Relaxed structures: amorphous B58Si24Y18 oxynitride with 43% N

A learned potential made each cell by melting and quenching, and DFT then relaxed it at 0 K.

A cell of the glass, with its volume free (B24N24O32Si10Y8), relaxed in r2SCAN+rVV10:
98
Lattice="10.4401 0 0 0 10.4401 0 0 0 10.4401" pbc="T T T"
O 7.386 7.011 0.026
B 7.156 4.032 0.242
N 1.941 1.85 0.449
Si 2.718 5.317 0.507
O 8.175 4.886 0.75
B 8.246 6.235 0.759
B 0.654 1.329 0.853
B 2.103 8.84 1.084
Y 6.487 1.167 1.173
O 4.214 2.339 1.193
Si 9.68 8.473 1.192
O 9.243 6.897 1.417
B 2.883 2.029 1.512
O 6.339 3.533 1.472
N 3.986 5.046 1.638
N 0.89 8.221 1.655
N 3.271 9.015 1.848
N 1.753 5.696 1.883
Si 4.816 3.635 2.036
N 0.342 1.21 2.269
N 8.813 9.522 2.316
B 1.062 6.888 2.356
B 2.993 5.483 2.626
O 6.977 7.848 2.747
N 8.132 1.809 2.758
N 2.516 2.118 2.888
O 5.5 0.644 2.981
Si 9.339 0.622 2.992
B 1.088 2.119 3.143
B 8.075 3.059 3.144
B 7.626 8.985 3.069
B 3.372 9.317 3.114
N 4.531 3.357 3.721
N 8.072 4.3 3.682
N 0.865 6.849 3.791
B 3.399 2.436 4.012
B 7.016 5.048 4.018
N 3.222 5.791 4.011
O 0.523 2.919 4.088
B 6.084 0.304 4.164
N 7.105 9.719 4.219
Y 5.45 7.958 4.28
N 5.936 5.689 4.392
N 3.434 9.332 4.446
B 2.074 6.532 4.499
Y 0.962 9.072 4.539
O 9.761 0.382 4.561
Si 4.519 4.765 4.721
Y 10.08 4.899 4.793
O 3.011 1.992 5.252
O 5.753 0.797 5.443
O 2.121 7.132 5.755
Y 8.029 0.294 6.136
O 9.212 2.994 6.175
O 1.347 4.678 6.194
N 8.904 6.309 6.226
Y 3.787 0.17 6.283
O 4.423 4.398 6.256
N 10.208 8.541 6.307
Y 0.85 2.159 6.354
B 9.058 7.737 6.425
O 1.407 10.324 6.442
N 5.353 8.259 6.701
O 7.821 8.482 6.694
Si 1.899 5.996 6.915
B 8.162 3.133 7.027
B 7.887 5.754 7.038
B 0.174 9.742 6.972
B 6.66 7.813 7.068
O 7.571 4.399 7.201
N 7.385 2.091 7.636
N 9.776 0.132 7.772
N 6.909 6.555 7.766
Y 5.415 3.556 7.912
N 3.311 6.336 7.862
Si 4.317 7.709 7.94
O 3.399 9.094 8.236
O 1.039 6.393 8.291
N 3.59 1.935 8.447
O 0.99 2.722 8.372
B 2.279 6.547 8.876
B 7.303 1.842 9.09
B 4.487 1.221 9.28
Si 2.241 2.607 9.323
Si 9.352 0.029 9.383
Si 6.372 6.426 9.372
O 5.11 7.447 9.365
O 5.743 1.758 9.48
B 3.216 9.631 9.525
O 7.771 0.526 9.607
O 6.155 4.813 9.744
O 2.663 4.155 9.834
O 4.228 0.036 9.95
O 7.692 2.858 10.068
O 9.48 8.99 10.105
O 2.579 6.731 10.173
O 2.092 9.308 10.199
O 10.157 0.999 10.389

A cell of the glass, with its volume free (B25N24O32Si10Y7), relaxed in r2SCAN+rVV10:
98
Lattice="10.6031 0 0 0 10.6031 0 0 0 10.6031" pbc="T T T"
N 3.758 10.119 0.021
O 2.658 7.934 0.168
Si 2.726 6.252 0.327
B 8.839 4.539 0.633
N 3.535 3.737 0.677
O 2.231 1.713 0.967
O 6.472 0.065 1.139
O 0.326 0.372 1.066
B 0.909 1.593 1.311
Y 6.967 8.37 1.278
B 3.65 0.19 1.36
N 4.5 1.402 1.595
B 3.408 2.507 1.624
O 9.043 7.663 1.588
O 0.213 2.689 1.653
N 9.313 4.855 1.848
B 3.077 4.482 1.9
B 5.885 1.061 1.957
N 2.948 5.913 1.974
O 4.986 7.83 2.021
N 2.947 10.181 2.429
Si 9.005 6.439 2.619
B 1.764 9.689 2.741
N 2.88 3.405 2.8
Si 10.075 3.574 2.787
O 7.321 6.5 2.861
O 6.649 1.607 2.95
Si 3.986 6.931 2.969
N 0.669 9.333 3.377
O 6.845 4.066 3.689
O 4.905 5.78 3.704
N 9.146 2.655 3.841
N 0.681 4.282 3.785
B 2.041 3.715 3.921
Si 6.464 5.592 3.922
Si 7.466 2.587 3.964
N 9.718 6.31 4.122
O 3.253 7.819 4.054
B 10.574 9.118 4.447
B 10.545 5.296 4.639
Y 3.736 9.808 4.738
O 2.35 3.461 5.237
O 3.961 1.314 5.337
O 6.889 6.137 5.415
O 7.041 2.2 5.488
N 9.822 8.937 5.537
Y 10.576 2.691 5.75
O 5.753 9.461 5.724
N 10.453 4.973 6.052
Si 3.216 2.406 6.196
O 2.172 9.864 6.18
Y 8.982 6.941 6.324
B 7.475 2.304 6.785
N 4.51 6.72 6.797
B 9.843 9.61 6.77
Si 6.05 6.175 6.885
B 5.7 9.753 6.949
N 10.427 0.27 7.127
Si 1.56 0.261 7.244
N 1.887 1.91 7.162
N 8.808 2.414 7.222
O 4.182 3.327 7.17
O 6.188 4.59 7.317
B 3.4 7.107 7.327
B 5.521 3.419 7.392
B 0.088 5.209 7.374
O 6.331 2.293 7.69
N 7.165 7.105 7.734
O 9.295 8.868 7.837
O 2.328 7.505 7.885
O 5.538 10.094 8.148
Si 9.44 1.257 8.252
O 0.755 4.31 8.314
N 10.339 6.305 8.252
O 8.194 0.24 8.79
O 2.061 10.243 8.792
B 0.563 5.499 9.144
B 7.239 7.443 9.06
B 8.743 9.521 9.068
O 3.643 1.418 9.213
Y 0.785 8.057 9.29
Y 1.886 2.767 9.389
B 3.144 0.188 9.499
N 10.475 1.537 9.579
Y 5.791 1.03 9.722
O 7.811 8.575 9.666
B 7.001 3.995 10.041
O 4.893 8.117 9.985
O 9.907 9.704 10.001
N 5.751 3.581 10.118
N 8.322 4.196 10.083
O 6.606 6.639 10.106
B 5.217 6.765 10.054
N 4.265 5.74 10.184
N 1.255 5.864 10.264
B 10.403 0.369 10.394
B 4.586 4.33 10.509
B 3.784 8.689 10.539

A cell of the glass, with its volume free (B24N24O32Si10Y8), relaxed in r2SCAN+rVV10:
98
Lattice="10.5625 0 0 0 10.5625 0 0 0 10.5625" pbc="T T T"
O 0.375 3.866 0.271
N 1.021 0.265 0.515
O 9.879 6.038 0.687
O 5.967 1.451 0.833
Si 2.469 1.128 0.852
Y 6.646 7.959 0.949
Si 1.891 3.881 1.025
B 4.06 9.507 0.998
N 3.862 8.163 1.35
Y 9.922 2.182 1.411
Y 1.603 7.249 1.438
O 3.458 0.054 1.693
B 9.004 5.649 1.722
B 0.408 10.088 1.69
O 9.62 10.438 1.835
N 2.014 2.403 1.866
O 1.845 5.104 2.098
N 7.948 6.508 2.184
O 7.512 9.442 2.281
Si 6.222 1.779 2.412
N 9.299 4.334 2.404
N 1.057 9.175 2.464
N 7.882 2.258 2.731
B 4.178 7.829 2.713
B 8.575 10.153 2.676
O 5.24 3.095 2.762
B 8.082 3.759 2.888
O 5.435 8.036 3.163
B 5.703 4.272 3.362
N 7.08 4.593 3.475
B 7.506 6.051 3.502
O 0.398 7.174 3.522
O 3.231 7.151 3.497
B 0.404 8.559 3.582
N 5.696 0.765 3.737
Y 3.426 1.395 3.69
O 4.778 5.159 3.742
O 0.181 1.074 3.918
Y 0.482 5.127 3.911
N 8.516 0.135 4.044
B 8.025 1.517 4.056
Y 6.773 9.031 4.517
Si 3.695 5.987 4.569
O 10.34 9.22 4.592
B 9.93 0.037 4.704
N 7.526 6.808 4.729
B 0.744 1.979 4.805
O 2.472 4.98 4.895
O 0.095 3.199 5.007
O 3.299 10.327 5.034
N 7.514 2.157 5.219
Si 6.077 1.321 5.337
N 1.981 1.777 5.459
B 2.311 0.332 5.751
O 4.302 6.494 5.972
O 9.909 0.496 6.1
O 4.884 2.102 6.138
B 7.677 6.658 6.098
Y 8.854 3.47 6.289
O 6.302 10.543 6.34
O 0.167 5.275 6.504
Y 2.06 3.873 6.723
O 8.328 5.62 6.827
N 1.557 10.254 6.807
B 0.211 0.124 7.105
N 7.228 7.743 7.091
O 2.855 8.227 7.065
B 4.604 2.015 7.546
Si 3.665 6.871 7.486
B 2.163 9.227 7.617
B 6.502 0.363 7.713
Si 9.833 5.968 7.667
B 6.038 7.535 7.771
O 8.854 2.458 8.015
N 3.622 2.864 8.041
N 2.751 5.619 8.077
N 9.624 7.586 8.114
B 8.17 7.873 8.235
O 7.673 0.082 8.302
N 5.466 1.114 8.396
N 10.329 0.207 8.487
N 4.986 7.304 8.472
Si 8.877 1.096 8.851
O 9.954 5.049 8.994
O 1.994 9.286 9.003
B 3.343 2.894 9.428
B 2.395 5.265 9.38
B 9.423 8.035 9.546
N 7.984 8.084 9.651
Si 0.657 9.942 9.659
Si 5.06 0.915 10.098
N 2.83 4.066 10.124
O 1.363 5.972 10.089
N 3.515 1.633 10.187
B 0.039 5.206 10.275
O 10.414 8.633 10.304
O 8.781 1.44 10.396
O 4.947 9.864 10.534

A cell of the glass, with its volume free (B25N25O32Si10Y8), relaxed in r2SCAN+rVV10:
100
Lattice="10.5854 0 0 0 10.5854 0 0 0 10.5854" pbc="T T T"
Si 5.313 1.215 0.108
N 0.563 3.602 0.113
Y 8.03 10.153 0.457
O 5.805 10.305 0.494
N 3.886 7.409 0.563
N 6.101 6.105 0.654
N 10.218 0.344 1.041
B 7.148 2.626 0.978
N 3.919 3.839 1.087
B 5.209 7.219 1.065
B 10.563 3.729 1.291
B 3.017 4.709 1.475
O 4.6 1.546 1.614
N 7.256 3.904 1.587
B 6.323 5.076 1.612
B 3.668 2.611 1.707
O 7.586 1.487 1.79
Y 1.955 7.736 1.85
O 5.839 8.145 1.942
N 8.342 8.43 1.945
O 2.104 5.46 1.958
B 0.087 0.017 2.34
O 10.377 6.941 2.336
O 2.548 2.302 2.423
B 9.698 8.12 2.362
N 9.996 3.888 2.457
B 7.168 7.957 2.545
O 0.035 9.186 2.708
Y 5.06 10.149 2.703
Si 8.382 3.861 2.918
O 5.753 5.339 2.875
O 3.088 9.241 3.068
B 7.574 1.382 3.218
N 0.555 0.775 3.415
O 7.026 0.242 3.719
Si 1.676 1.917 3.717
O 8.136 5.198 3.783
Y 0.677 5.303 3.772
O 6.978 7.479 3.829
N 8.081 2.506 3.934
Si 6.685 5.89 4.103
N 2.13 7.335 4.233
B 2.601 8.667 4.264
O 1.222 3.22 4.534
O 2.817 1.359 4.883
O 9.237 8.341 4.879
O 4.724 10.533 4.919
B 3.404 0.102 5.148
Y 10.559 10.036 5.131
O 2.499 5.22 5.252
B 9.481 7.185 5.328
N 2.525 9.527 5.438
B 2.304 6.552 5.453
Si 8.461 2.319 5.613
N 6.135 5.599 5.609
N 9.897 5.987 5.607
O 9.022 0.789 5.786
Y 6.791 10.464 6.102
Y 2.625 3.314 6.284
O 7.037 2.101 6.426
N 9.38 3.53 6.401
B 5.523 4.843 6.446
B 9.958 4.879 6.483
N 2.061 7.011 6.808
Si 2.103 8.74 6.976
N 0.54 9.362 7.25
O 5.744 8.601 7.255
O 0.857 2.282 7.425
N 4.865 4.092 7.365
N 8.158 8.863 7.477
N 0.305 4.767 7.577
O 2.9 1.344 7.694
B 10.275 3.243 7.651
B 4.723 9.481 7.723
N 5.136 0.239 7.84
O 3.404 9.068 7.937
Si 1.584 5.84 8.034
B 6.955 8.359 8.002
Si 9.732 8.883 8.109
B 1.597 1.434 8.219
O 2.731 4.633 8.17
B 4.095 4.958 8.254
B 4.069 0.974 8.402
Y 7.203 3.19 8.35
N 9.449 2.822 8.84
O 7.142 5.215 8.802
O 10.336 7.57 8.987
N 4.472 6.059 9.079
O 6.753 7.77 9.249
O 1.271 0.802 9.365
O 9.574 10.014 9.351
Si 6.183 6.232 9.532
N 1.981 6.763 9.516
O 4.043 1.381 9.704
B 0.954 7.752 9.652
B 10.235 3.19 9.83
B 3.469 6.772 9.926
Si 0.335 10.408 10.242
N 6.599 2.222 10.313
O 1.143 8.917 10.448

A cell of the glass, with its volume free (B26N25O34Si11Y7), relaxed in r2SCAN+rVV10:
103
Lattice="10.4968 0 0 0 10.4968 0 0 0 10.4968" pbc="T T T"
B 0.818 6.974 0.027
B 5.407 6.256 0.152
N 6.408 5.22 0.288
O 3.649 9.491 0.286
O 4.066 5.95 0.396
B 4.51 2.81 0.647
O 7.899 7.707 0.553
B 10.385 1.846 0.936
N 1.98 4.313 1.015
N 5.837 2.794 1.175
B 6.465 4.065 1.293
N 1.074 6.685 1.29
B 2.114 2.945 1.4
N 3.409 2.323 1.478
O 9.373 1.237 1.606
Y 7.145 0.895 1.692
O 1.012 2.147 1.726
B 1.638 5.465 1.831
B 7.697 7.658 1.882
Si 3.626 9.723 1.888
O 7.287 4.253 2.411
O 2.106 9.906 2.398
O 4.568 0.479 2.507
O 4.322 8.387 2.508
B 8.282 5.21 2.605
O 7.874 6.548 2.632
B 3.718 1.643 2.717
N 7.352 8.907 2.663
O 9.894 9.124 2.867
O 9.504 4.887 2.999
N 2.073 5.547 3.232
Y 1.417 7.953 3.295
B 8.672 9.008 3.321
Y 0.185 0.646 3.364
B 3.275 5.333 3.806
O 8.257 0.866 3.939
B 4.456 8.167 3.886
N 3.253 1.933 4.023
B 6.852 8.558 4.039
O 0.499 2.516 4.441
O 3.322 7.761 4.522
N 4.306 5.065 4.622
N 5.662 8.341 4.654
O 8.25 8.585 4.65
Y 0.088 4.922 4.805
Si 1.983 2.426 5.04
N 10.38 7.328 4.964
B 7.912 1.545 5.052
O 6.704 2.25 5.158
B 8.957 7.358 5.189
N 1.235 9.773 5.171
Y 4.745 1.389 5.689
O 2.057 3.94 5.686
Y 6.603 4.55 5.724
N 8.109 6.459 5.815
B 2.362 10.404 5.796
O 3.655 9.963 5.973
N 8.91 3.991 6.116
Si 3.486 4.655 6.089
Si 0.514 8.52 6.066
O 8.726 1.529 6.218
N 2.241 1.319 6.332
Y 4.222 7.87 6.591
B 9.102 2.727 6.751
N 4.47 3.525 6.824
O 3.005 5.97 6.874
O 1.66 7.906 7.033
O 9.77 8.947 7.003
O 5.896 6.34 7.19
O 0.384 5.607 7.312
Si 7.459 6.792 7.338
Si 9.489 4.805 7.574
B 2.32 1.488 7.757
O 7.651 8.315 7.883
B 8.817 9.068 7.947
N 9.651 3.057 8.123
Si 1.793 6.559 8.062
N 5.421 1.448 8.334
O 1.603 2.449 8.389
Si 4.917 3.164 8.405
N 8.254 5.666 8.424
B 4.496 0.36 8.491
O 3.156 0.686 8.494
N 6.605 3.476 8.528
O 4.842 9.519 8.481
B 6.72 2.028 8.816
O 3.265 7.563 8.79
B 0.342 2.515 8.859
O 8.958 9.989 8.917
O 2.159 5.28 9.069
O 0.672 7.28 9.298
N 7.82 1.516 9.524
Si 7.424 4.648 9.533
B 7.904 0.045 9.631
B 8.932 2.54 9.626
Si 4.256 8.482 9.656
N 4.068 3.457 9.853
N 10.296 2.104 10.068
N 5.644 7.643 10.235
O 8.527 3.74 10.306
Si 3.079 4.787 10.262
N 6.943 9.883 10.414
B 6.844 8.455 10.48

A cell of the glass, with its volume free (B24N24O32Si10Y8), relaxed in r2SCAN+rVV10:
98
Lattice="10.7418 0 0 0 10.7418 0 0 0 10.7418" pbc="T T T"
N 1.214 2.654 0.144
N 5.633 7.051 0.23
Y 4.651 10.613 0.286
Si 2.874 2.641 0.632
O 10.14 4.116 0.575
N 10.152 6.686 0.78
N 7.666 4.955 0.906
N 1.045 8.586 1.028
B 2.47 8.861 0.995
B 3.019 5.45 1.065
O 6.13 9.332 1.104
B 0.376 3.273 1.162
N 3.411 4.125 1.168
B 5.926 8.028 1.235
Si 9.241 5.288 1.343
Y 0.63 0.683 1.497
N 3.041 1.227 1.603
B 0.349 7.464 1.672
Y 5.532 5.024 1.786
O 3.388 6.256 2.16
O 3.283 8.84 2.161
N 0.231 2.895 2.519
N 5.701 7.425 2.629
B 2.815 0.84 2.939
O 9.551 4.992 2.928
Si 3.973 7.587 2.911
O 8.517 2.717 3.011
O 0.576 7.138 2.95
B 9.771 3.481 3.295
N 1.494 0.392 3.549
N 5.832 1.815 3.836
B 6.528 7.603 3.793
N 5.025 4.327 3.882
O 7.628 8.441 3.857
B 5.091 0.565 4.044
Si 7.547 1.941 4.036
N 3.655 0.555 4.075
O 8.125 0.411 4.211
O 5.719 10.109 4.159
B 5.171 3.004 4.398
B 2.434 10.423 4.446
Y 1.326 2.444 4.623
Y 0.333 5.822 4.551
N 3.811 7.545 4.592
Si 7.246 9.843 4.627
N 10.169 3.597 4.793
O 2.243 4.547 4.796
O 6.149 6.906 4.949
Si 3.838 4.526 5.116
B 4.824 6.782 5.274
N 2.185 9.373 5.328
O 7.576 2.891 5.398
B 2.855 8.15 5.567
N 4.439 3.004 5.721
Si 8.968 3.582 5.957
O 7.193 9.589 6.207
N 4.382 5.76 6.261
B 3.902 1.858 6.439
O 10.402 6.799 6.444
N 2.489 1.8 6.66
N 8.4 4.974 6.676
N 2.554 7.419 6.788
B 8.246 8.908 6.82
O 4.839 0.907 6.85
O 9.451 9.456 6.931
O 9.492 2.531 7.134
Y 6.25 4.469 7.131
Y 0.754 8.858 7.093
B 3.276 6.299 7.17
O 7.946 7.61 7.185
Si 9.03 6.408 7.255
B 1.739 1 7.437
O 7.489 1.282 7.501
B 8.771 1.549 7.918
Si 5.966 1.105 8.012
N 0.873 0.271 8.08
O 3.099 5.584 8.373
O 5.603 2.727 8.499
O 6.028 5.908 8.714
O 9.297 6.239 8.891
N 9.45 1.203 9.089
B 10.588 0.363 9.158
Y 10.199 3.35 9.241
O 0.862 5.496 9.237
O 5.763 0.187 9.263
B 2.231 5.724 9.414
O 0.419 8.103 9.406
O 8.061 3.726 9.473
B 5.179 2.876 9.816
B 5.86 6.576 9.778
Si 10.523 6.655 9.842
O 4.019 2.228 10.173
N 0.106 10.368 10.347
B 7.368 4.111 10.546
B 0.527 9.078 10.471
O 3.019 9.332 10.608
O 5.954 3.59 10.69
O 2.577 6.113 10.674
